Relaxed surfaces of Y4Te3Zn (Cmcm)

Miller indices refer to the conventional cell with roughly a = 4.3 Å, b = 48.1 Å, c = 4.3 Å. A slab's termination, or an adsorbate's site, needn't be the most stable one. Unless it was free, the lattice is the bulk crystal's, which may come from another functional.

A (010) slab (6 Te, 8 Y and 2 Zn atoms, net moment 1.3 μB), relaxed in r2SCAN+rVV10:
16
Lattice="4.222 0 0 0 4.258 0 0 0 37.1449" pbc="T T F"
Te 0 1.065 7.578
Y 2.111 3.194 8.334
Y 0 1.065 10.713
Te 2.111 3.194 11.365
Te 0 1.065 13.958
Y 2.111 3.194 14.693
Y 0 1.065 17.094
Zn 2.111 3.194 17.704
Zn 2.111 1.065 19.44
Y 0 3.194 20.051
Y 2.111 1.065 22.452
Te 0 3.194 23.187
Te 2.111 1.065 25.78
Y 0 3.194 26.432
Y 2.111 1.065 28.811
Te 0 3.194 29.566
